Relaxed structures: amorphous C95B5 at 3.330 g/cm³

A learned potential made each cell by melting and quenching, and DFT then relaxed it at 0 K.

A cell of the glass, at a fixed density (B4C93), relaxed in r2SCAN+rVV10:
97
Lattice="8.3327 0 0 0 8.3327 0 0 0 8.3327" pbc="T T T"
C 0.398 5.17 0.052
C 2.336 0.883 0.192
C 1.398 7.136 0.277
C 1.136 1.619 0.415
C 2.801 3.499 0.417
C 5.946 0.511 0.596
C 4.009 5.758 0.622
C 4.482 8.288 0.634
C 1.405 3.094 0.69
C 7.239 7.748 0.721
C 3.465 1.071 0.848
C 2.705 5.027 0.755
C 6.822 6.321 1.031
B 5.486 3.492 1.07
C 7.068 3.22 1.325
C 4.968 4.925 1.402
C 8.078 5.434 1.43
C 3.508 2.341 1.539
C 4.388 7.019 1.509
B 0.394 1.21 1.841
C 1.148 7.32 1.8
C 5.669 6.182 1.906
C 8.134 8.096 1.881
C 5.938 1.269 1.962
C 4.88 2.459 2.05
C 7.279 1.988 2.091
C 2.085 5.008 2.13
C 7.581 4.251 2.178
C 1.53 3.55 2.336
C 0.865 5.948 2.279
C 3.522 7.133 2.72
C 2.21 7.975 2.73
C 2.528 2.458 2.759
C 4.48 4.758 2.817
C 1.667 1.2 2.931
C 3.19 5.519 3.001
C 6.147 0.435 3.136
C 7.297 7.914 3.07
C 0.252 3.601 3.168
C 4.743 3.317 3.26
C 5.643 5.613 3.357
C 6.767 4.6 3.45
B 7.622 2.356 3.641
C 0.416 5.976 3.698
C 6.129 3.342 3.925
B 4.491 7.579 3.864
C 3.446 2.831 3.991
C 7.708 6.973 3.953
C 8.138 4.681 4.142
C 1.8 7.731 4.122
C 5.279 0.567 4.283
C 1.154 0.847 4.331
C 2.758 5.358 4.356
C 1.584 6.336 4.554
C 5.086 6.376 4.624
C 4.138 1.722 4.777
C 8.213 1.392 4.932
C 2.719 3.933 4.857
C 3.896 5.756 5.218
C 2.134 0.269 5.272
C 5.975 3.318 5.326
C 7.406 6.964 5.346
C 6.03 0.216 5.634
C 3.382 0.788 5.601
C 8.039 4.583 5.65
C 7.553 0.167 5.688
C 4.945 2.416 5.825
C 5.958 6.946 5.754
C 1.309 6.406 5.986
C 6.694 4.132 6.096
C 8.236 5.985 6.118
C 0.112 2.215 6.273
C 2.136 3.924 6.266
C 0.661 3.588 6.449
C 1.522 7.88 6.444
C 3.533 5.809 6.487
C 5.368 1.126 6.573
C 4.104 0.424 6.653
C 2.162 5.459 6.773
C 0.161 0.043 6.921
C 4.31 3.052 6.99
C 5.652 6.355 7.068
C 3.065 3.328 7.296
C 0.325 1.366 7.505
C 7.416 2.047 7.485
C 6.46 4.104 7.541
C 7.918 6.032 7.512
C 4.303 6.359 7.553
C 3.818 7.792 7.681
C 6.051 1.579 7.775
C 2.3 7.978 7.783
C 5.376 3.05 7.949
C 6.572 5.673 7.926
C 0.474 3.794 8.036
C 8.252 7.407 7.99
C 7.497 3.286 8.239
C 1.734 5.694 8.218

A cell of the glass, at a fixed density (B6C95), relaxed in r2SCAN+rVV10:
101
Lattice="8.4406 0 0 0 8.4406 0 0 0 8.4406" pbc="T T T"
C 3.024 6.637 0.088
C 2.197 3.155 0.259
C 6.247 2.845 0.463
C 5.859 7.712 0.518
C 4.914 2.042 0.557
C 0.613 2.955 0.587
C 5.011 5.223 0.628
C 3.059 2.002 0.67
C 3.612 5.32 0.704
C 3.205 7.943 0.843
C 7.825 5.413 1.205
C 2.712 4.306 1.283
C 8.293 0.092 1.409
B 0.808 6.228 1.359
C 4.607 8.079 1.367
C 8.265 3.901 1.528
C 7.149 2.88 1.694
C 6.91 7.77 1.736
C 4.751 1.209 1.826
B 8.401 1.741 1.767
C 3.382 1.754 2.112
C 1.65 5.126 2.084
B 5.313 5.636 2.145
C 6.911 6.152 2.146
C 2.4 7.965 2.142
C 0.891 7.705 2.174
C 4.528 7.017 2.509
B 3.073 3.191 2.567
C 0.695 4.178 2.702
C 6.3 2.991 2.904
C 6.415 0.036 3.048
C 2.822 0.703 3.01
C 5.689 1.522 3.01
C 3.1 6.945 2.987
C 5.308 4.355 3.109
C 1.591 3.116 3.239
C 2.399 5.673 3.181
C 0.689 1.934 3.251
C 7.246 5.741 3.557
C 4.035 3.741 3.69
C 8.145 4.537 3.745
C 5.157 7.675 3.663
C 0.64 8.135 3.658
C 1.556 0.879 3.849
C 7.183 3.327 4.047
C 3.419 4.958 3.974
C 7.555 8.3 3.987
C 4.064 0.359 4.1
C 5.981 5.185 4.193
C 4.968 1.491 4.385
C 8.097 2.227 4.432
C 1.73 6.141 4.507
C 7.669 6.824 4.457
C 2.918 7.037 4.564
C 1.857 3.336 4.694
C 5.27 6.433 4.686
C 0.647 7.063 4.694
C 4.287 2.805 4.901
C 7.439 0.942 5.027
C 3.865 5.959 4.963
C 0.219 4.49 5.149
C 6.443 4.153 5.211
C 3.189 8.344 5.231
C 2.141 1.064 5.316
C 0.53 3.054 5.328
C 1.648 4.854 5.267
C 5.982 1.066 5.507
C 2.865 2.516 5.478
C 5.301 3.371 5.947
C 7.359 6.497 5.87
C 7.594 4.971 6.016
C 5.912 6.82 5.982
C 8.182 0.495 6.228
C 0.131 7.442 6.233
C 5.566 8.211 6.31
C 3.482 5.622 6.372
C 1.091 1.161 6.475
C 4.026 8.111 6.473
C 5.877 2.14 6.616
C 2.249 4.733 6.625
C 0.878 2.65 6.678
C 2.254 3.255 7.009
B 5.235 4.449 7.04
C 5.212 6.088 7.061
C 3.762 6.756 7.185
C 3.822 0.705 7.402
C 8.084 4.684 7.4
B 1.127 5.285 7.545
C 7.456 0.773 7.586
C 0.836 7.516 7.589
C 6.05 0.17 7.725
C 1.425 0.456 7.74
C 5.037 1.36 7.727
C 7.064 2.268 7.662
C 8.322 3.117 7.668
C 0.093 0.145 8.411
C 2.769 0.716 8.354
C 5.92 4.209 8.434
C 7.079 5.236 8.395
C 5.843 6.283 8.385
C 1.507 6.454 8.382

A cell of the glass, at a fixed density (B4C93), relaxed in r2SCAN+rVV10:
97
Lattice="8.3327 0 0 0 8.3327 0 0 0 8.3327" pbc="T T T"
C 4.437 3.945 0.111
C 7.844 5.581 0.137
C 2.929 0.847 0.261
C 8.212 4.05 0.259
C 2.442 6.533 0.265
B 4.041 6.462 0.261
C 7.062 1.358 0.383
C 6.379 6.066 0.39
C 2.101 7.955 0.529
C 0.591 8.17 0.47
C 0.215 1.252 0.551
C 1.382 4.249 0.583
C 6.362 2.614 0.768
C 6.348 0.202 1.009
C 1.906 2.932 1.145
C 4.992 0.755 1.331
C 1.695 5.617 1.306
C 4.223 3.284 1.429
C 7.301 3.505 1.415
C 0.216 6.044 1.461
C 2.715 0.317 1.693
C 5.289 2.264 1.71
C 0.099 7.517 1.722
C 0.831 1.891 1.782
C 4.438 6.618 1.77
C 5.951 6.065 1.89
C 3.066 3.046 2.066
C 4.082 8.252 2.191
C 6.693 4.629 2.304
C 7.011 8.19 2.281
C 1.632 0.831 2.634
C 8.015 2.412 2.595
C 8.067 5.209 2.614
C 2.382 5.588 2.615
C 3.596 6.081 2.801
C 0.894 7.881 2.926
C 6.405 7.024 3.017
C 5.714 2.306 3.104
C 7.051 1.237 3.2
C 0.614 4.389 3.366
C 3.127 2.547 3.472
C 6.083 3.937 3.488
C 4.233 0.235 3.669
C 1.866 4.915 3.847
B 7.592 6.269 3.813
C 2.127 1.482 3.893
C 4.55 1.837 3.864
C 0.091 3.158 3.863
C 0.607 7.018 3.984
C 5.184 7.362 3.992
C 4.261 6.162 4.082
C 5.11 4.897 4.316
C 2.783 3.76 4.469
C 2.929 0.374 4.586
C 7.129 3.817 4.57
C 7.394 0.674 4.69
C 1.038 2.231 4.738
C 4.141 4.034 5.03
C 1.309 6.054 4.955
C 7.362 5.276 5.05
B 4.737 2.554 5.245
C 5.684 7.242 5.354
C 0.088 1.352 5.51
C 6.021 5.7 5.506
C 1.91 3.139 5.612
C 6.785 8.105 5.558
C 6.554 3.054 5.697
C 3.659 6.281 5.672
C 3.563 0.421 5.934
C 0.27 5.383 5.893
C 2.185 8.16 5.876
C 2.263 6.641 5.96
C 4.001 4.869 6.231
C 4.458 7.513 6.238
C 4.058 1.771 6.368
C 7.501 2.205 6.439
C 0.993 4.046 6.447
C 0.94 0.51 6.485
C 5.926 3.714 6.721
C 5.422 5.044 6.707
C 2.942 2.672 6.875
C 7.055 8.13 7.04
C 0.299 6.249 7.231
C 6.683 1.233 7.284
C 0.121 3.109 7.255
C 3.323 4.071 7.316
C 1.805 6.073 7.349
C 0.139 7.791 7.33
C 5.111 1.623 7.423
C 1.939 4.603 7.518
B 0.942 1.782 7.634
C 4.715 7.629 7.759
C 5.482 3.009 7.902
C 2.32 2.103 8.165
C 5.13 5.349 8.165
C 6.176 7.488 8.159
C 4.389 0.662 8.323

A cell of the glass, at a fixed density (B6C95), relaxed in r2SCAN+rVV10:
101
Lattice="8.4406 0 0 0 8.4406 0 0 0 8.4406" pbc="T T T"
C 4.309 1.004 0.021
C 0.632 1.98 0.034
C 6.733 0.11 0.187
C 5.822 1.362 0.193
C 4.342 7.899 0.202
C 1.074 8.015 0.263
C 1.685 4.905 0.368
C 6.25 6.283 0.364
C 3.163 4.567 0.523
C 5.745 4.045 0.569
C 7.288 3.612 0.733
C 5.765 7.607 0.701
C 3.089 1.782 0.814
C 7.715 6.067 0.756
C 8.095 0.064 0.95
C 5.493 5.399 1.166
C 3.435 7.237 1.234
C 3.919 5.673 1.256
C 0.016 1.483 1.364
C 3.46 3.266 1.402
C 7.955 4.754 1.415
C 2.05 7.92 1.481
C 5.825 1.955 1.573
C 0.974 4.614 1.621
C 4.974 3.21 1.655
C 7.29 2.468 1.752
B 7.999 7.199 1.847
C 2.507 0.943 1.989
B 5.462 7.885 2.292
B 1.122 1.63 2.493
C 1.042 7.145 2.488
C 5.295 0.953 2.633
C 6.168 5.611 2.57
C 1.351 3.235 2.683
C 1.26 5.638 2.685
C 3.851 5.772 2.729
C 4.077 7.225 2.672
C 7.385 4.767 2.777
C 6.761 7.022 2.77
C 2.73 3.711 2.937
C 3.584 0.931 3.106
C 7.413 3.277 3.08
C 5.031 3.634 3.212
C 2.582 5.263 3.254
C 5.041 5.173 3.369
C 0.201 5.091 3.639
C 0.372 3.571 3.749
C 6.202 2.925 3.841
C 3.546 8.04 3.801
C 0.515 0.862 3.88
C 6.042 1.444 3.938
C 0.936 7.786 3.882
C 3.743 3.269 3.992
C 6.936 7.629 4.201
C 7.339 0.64 4.308
C 3.619 1.835 4.322
C 2.3 7.459 4.513
C 2.577 5.892 4.621
C 5.313 5.829 4.763
C 8.293 7.175 4.812
C 4.954 1.259 4.929
C 0.188 5.748 4.963
C 4.508 8.262 4.995
C 1.129 1.498 5.15
C 6.269 3.573 5.139
C 6.33 4.991 5.105
C 5.665 7.264 5.088
C 2.481 1.795 5.343
B 0.651 3.097 5.271
C 3.881 3.938 5.408
B 3.861 5.503 5.407
C 7.604 5.071 5.747
C 1.533 5.542 5.659
C 7.536 3.454 5.851
B 8.001 8.312 5.941
C 2.222 7.864 6.011
C 5.127 3.407 6.118
C 1.037 0.413 6.312
C 5.157 1.89 6.296
C 1.494 4.147 6.285
C 3.677 8.333 6.315
C 2.946 3.708 6.564
C 5.767 7.257 6.641
C 2.07 6.521 6.744
C 2.823 2.222 6.809
C 3.533 6.034 6.898
C 3.985 1.278 7.008
C 7.434 2.678 6.977
C 7.449 5.683 6.978
C 6.805 8.427 7.038
C 6.371 1.59 7.137
C 4.314 7.316 7.217
C 6.112 5.841 7.401
C 5.21 4.363 7.486
C 3.699 4.656 7.578
C 1.17 0.748 7.742
C 0.792 4.316 7.666
C 8.426 5.924 7.907
C 8.262 3.178 8.036
C 1.289 6.553 8.035
C 2.09 1.866 8.113

A cell of the glass, at a fixed density (B4C94), relaxed in r2SCAN+rVV10:
98
Lattice="8.3614 0 0 0 8.3614 0 0 0 8.3614" pbc="T T T"
C 4.356 0.017 0.042
B 2.917 2.05 0.133
C 5.901 8.037 0.054
C 4.39 1.53 0.446
C 8.139 5.344 0.432
C 7.191 4.009 0.604
C 0.923 2.096 0.731
C 1.925 7.936 0.771
C 2.006 1.065 0.88
C 5.713 4.383 0.933
C 3.888 6.046 0.867
C 5.473 5.869 0.951
C 3.498 7.54 1.025
C 1.922 3.15 1.199
C 7.007 2.417 1.285
C 1.764 4.587 1.289
C 6.409 8.028 1.472
C 8.205 1.675 1.635
C 7.792 0.181 1.829
C 4.775 1.59 1.792
C 0.785 7.524 1.81
C 3.108 5.102 1.863
C 0.098 6.129 1.925
C 6.122 6.65 2.092
C 5.211 3.642 2.244
C 2.468 1.408 2.271
C 5.933 2.248 2.34
C 3.699 3.75 2.37
C 0.781 4.953 2.431
C 3.898 7.886 2.391
C 2.502 2.862 2.515
C 3.782 0.999 2.647
C 5.324 7.68 2.663
C 7.31 6.312 2.915
C 0.269 1.615 3.122
C 1.514 7.82 3.127
C 2.811 5.745 3.206
C 7.623 0.53 3.299
C 1.577 0.908 3.319
C 8.214 4.156 3.307
C 2.933 7.208 3.279
C 4.473 3.938 3.587
C 6.365 1.221 3.685
C 7.187 5.024 3.661
B 1.27 5.657 3.872
C 0.345 2.871 3.979
C 7.732 7.557 4.045
C 5.547 8.291 3.982
C 3.754 1.439 4.116
C 1.886 2.947 4.106
C 4.525 2.725 4.34
C 0.828 7.188 4.272
B 3.574 4.981 4.439
C 2.26 1.552 4.539
C 3.255 7.453 4.694
C 4.282 0.233 4.76
C 6.396 5.132 4.835
C 6.539 7.636 5.004
C 6.562 1.723 5.131
C 2.439 3.967 5.089
C 1.318 4.971 5.251
B 8.017 2.403 5.399
C 5.414 2.71 5.442
C 1.891 7.405 5.43
C 3.53 6.167 5.489
C 6.207 6.303 5.501
C 6.081 4.019 5.786
C 6.245 0.487 6.014
C 2.057 6.034 6.009
C 4.73 0.562 6.131
C 2.018 1.296 6.149
C 0.374 4.319 6.155
C 7.457 3.74 6.345
C 4.54 1.999 6.544
C 0.534 1.549 6.567
C 2.677 3.618 6.62
C 2.308 8.254 6.629
C 5.535 6.098 6.809
C 4.15 6.607 6.779
C 3.006 2.217 6.873
C 5.255 4.619 6.851
C 3.888 8.067 7.006
C 8.12 0.375 7.202
C 1.257 3.845 7.268
C 3.805 4.408 7.315
C 6.734 0.649 7.49
C 2.015 6.049 7.538
C 0.144 7.484 7.575
C 0.526 2.597 7.729
C 7.475 3.153 7.703
C 3.455 5.768 7.818
C 1.603 7.471 7.762
C 5.168 2.363 7.877
C 7.625 6.453 8.037
C 6.58 2.047 8.095
C 4.961 3.829 8.08
C 6.153 6.596 8.069
C 1.192 5.01 8.31

A cell of the glass, at a fixed density (B6C95), relaxed in r2SCAN+rVV10:
101
Lattice="8.4406 0 0 0 8.4406 0 0 0 8.4406" pbc="T T T"
C 1.586 3.784 0.025
C 7.576 6.735 0.034
C 5.942 0.293 0.122
C 3.916 6.774 0.076
C 3.621 8.285 0.187
C 4.365 4.089 0.315
C 0.264 4.513 0.382
B 5.694 4.847 0.41
C 2.85 5.805 0.481
C 2.288 0.049 0.588
B 4.55 2.345 0.565
C 5.255 6.44 0.618
C 1.91 1.463 0.662
C 4.652 0.637 0.797
C 6.949 1.18 0.808
C 1.603 6.538 0.917
C 7.84 3.484 0.975
C 8.117 0.371 1.15
C 3.01 2.279 1.27
C 2.343 3.598 1.389
C 3.422 4.623 1.361
C 0.579 5.624 1.445
C 6.559 4.102 1.522
C 0.766 1.37 1.612
C 7.743 6.38 1.63
C 5.609 2.928 1.877
C 1.951 7.832 1.95
C 0.222 2.699 2.028
C 6.462 1.776 2.155
C 5.229 6.877 2.176
C 4.386 0.615 2.34
C 7.724 7.814 2.413
C 6.87 5.262 2.453
C 3.526 1.842 2.613
C 1.385 3.558 2.592
C 4.04 7.618 2.608
C 1.35 0.599 2.764
C 4.14 4.573 2.775
C 0.952 5.035 2.811
C 4.576 3.1 2.95
C 2.759 7.057 2.895
C 5.716 0.82 2.983
C 7.601 2.325 2.976
C 5.385 5.616 2.952
C 6.267 7.856 2.965
C 2.21 5.823 3.373
C 8.001 4.9 3.511
C 0.186 0.136 3.591
C 2.447 1.428 3.596
C 7.634 3.504 3.879
C 1.752 2.862 4.01
C 3.214 4.94 3.971
C 7.998 1.45 4.125
C 5.082 2.865 4.366
C 5.318 6.044 4.394
C 5.794 7.464 4.438
C 5.502 1.345 4.454
B 2.129 7.292 4.505
C 3.009 0.366 4.731
C 0.36 2.704 4.664
C 6.393 3.651 4.753
C 2.672 3.833 4.819
C 7.719 5.579 4.817
C 0.659 7.753 4.794
C 4.641 0.141 5.005
C 6.329 5.136 5.118
C 3.924 5.697 5.099
C 6.857 1.459 5.173
C 7.983 6.874 5.167
C 4.049 3.358 5.399
C 2.554 6.309 5.675
C 6.805 7.543 5.719
C 6.928 2.842 5.889
C 0.978 0.167 6.002
C 2.247 0.801 5.968
C 8.407 3.081 6.083
C 1.853 5.017 6.141
C 4.418 4.72 6.171
C 6.981 0.493 6.274
B 0.276 4.787 6.314
C 5.779 5.343 6.471
C 4.821 8.108 6.498
C 3.775 2.705 6.737
C 5.86 6.932 6.727
C 2.565 1.915 6.833
B 2.241 7.399 6.835
C 8.342 0.581 6.977
C 5.679 0.759 7.154
C 6.34 3.059 7.243
C 0.172 2.076 7.313
C 3.684 7.703 7.314
C 5.116 2.206 7.432
C 3.709 4.113 7.396
C 6.488 4.619 7.544
C 2.404 4.715 7.624
C 7.918 5.249 7.707
C 1.539 2.3 7.861
C 6.206 7.204 8.23
C 1.415 7.539 8.233
B 7.434 2.427 8.335
C 0.022 8.015 8.28
